Relaxed point defects in Y5Ni2Tl (I4/mcm)

Each is one defect in a periodic cell, named by the atoms that it adds and removes. Nearby atoms may have rearranged, and its site needn't be the most stable one. Unless it was free, the lattice is the bulk crystal's, which may come from another functional.

One interstitial H atom (HNi4Tl2Y10), relaxed in r2SCAN with the lattice free:
17
Lattice="-7.714 0 0 -7.714 -7.714 0 19.2849 19.2849 6.6603" pbc="T T T"
Ni -6.718 -4.834 0.029
Y -11.557 -3.853 0.013
Ni -8.681 -2.871 0.029
Y -7.7 0.004 0.013
Y -2.634 -1.204 1.774
Y -5.051 1.213 1.774
Y -1.209 2.638 1.864
Y 1.237 5.084 1.864
Tl -3.843 3.861 3.343
H 0.014 3.861 3.343
Tl 0.014 7.718 3.343
Y 8.951 10.352 4.822
Y 6.505 12.798 4.822
Y 2.662 6.51 4.912
Y 5.08 8.927 4.912
Ni 8.71 12.557 6.657
Ni 14.46 18.307 6.657
